Relaxed point defects in CuPd6Fe (Fm-3m)

Each is one defect in a periodic cell, named by the atoms that it adds and removes. Nearby atoms may have rearranged, and its site needn't be the most stable one. Unless it was free, the lattice is the bulk crystal's, which may come from another functional.

One interstitial H atom (Cu4Fe4HPd24, net moment 17.7 μB), relaxed in r2SCAN with the lattice free:
33
Lattice="0 0 -7.7177 7.7177 0 -7.7177 0 -7.7177 -7.7177" pbc="T T T"
Pd 7.717 -5.81 -21.209
Pd 5.788 -5.81 -19.28
Cu 7.708 -3.89 -19.289
Pd 3.862 -5.81 -17.35
Pd 7.714 -5.81 -17.35
Pd 5.788 -3.884 -17.35
Pd 7.696 -1.951 -17.35
Pd 1.929 -5.81 -15.417
Pd 5.788 -5.81 -15.42
Cu 3.868 -3.89 -15.411
Fe 7.707 -3.891 -15.41
Pd 5.788 -1.951 -15.417
Cu 7.708 -0.012 -15.411
Pd 3.859 -5.81 -13.491
Pd 1.929 -3.884 -13.491
Pd 5.788 -3.881 -13.491
Pd 3.862 -1.951 -13.491
Pd 7.714 -1.951 -13.491
Pd 5.788 -0.021 -13.491
Pd 1.929 -5.81 -11.565
Fe 3.869 -3.891 -11.572
Pd 1.929 -1.951 -11.583
Pd 5.788 -1.951 -11.565
Cu 3.868 -0.012 -11.571
Fe 7.707 -0.011 -11.572
Pd 1.929 -3.902 -9.632
H 1.929 -1.951 -9.632
Pd 3.88 -1.951 -9.632
Pd 1.929 0 -9.632
Pd 5.788 -0.018 -9.632
Pd 1.929 -1.951 -7.681
Fe 3.869 -0.011 -7.692
Pd 1.929 -0.018 -5.773
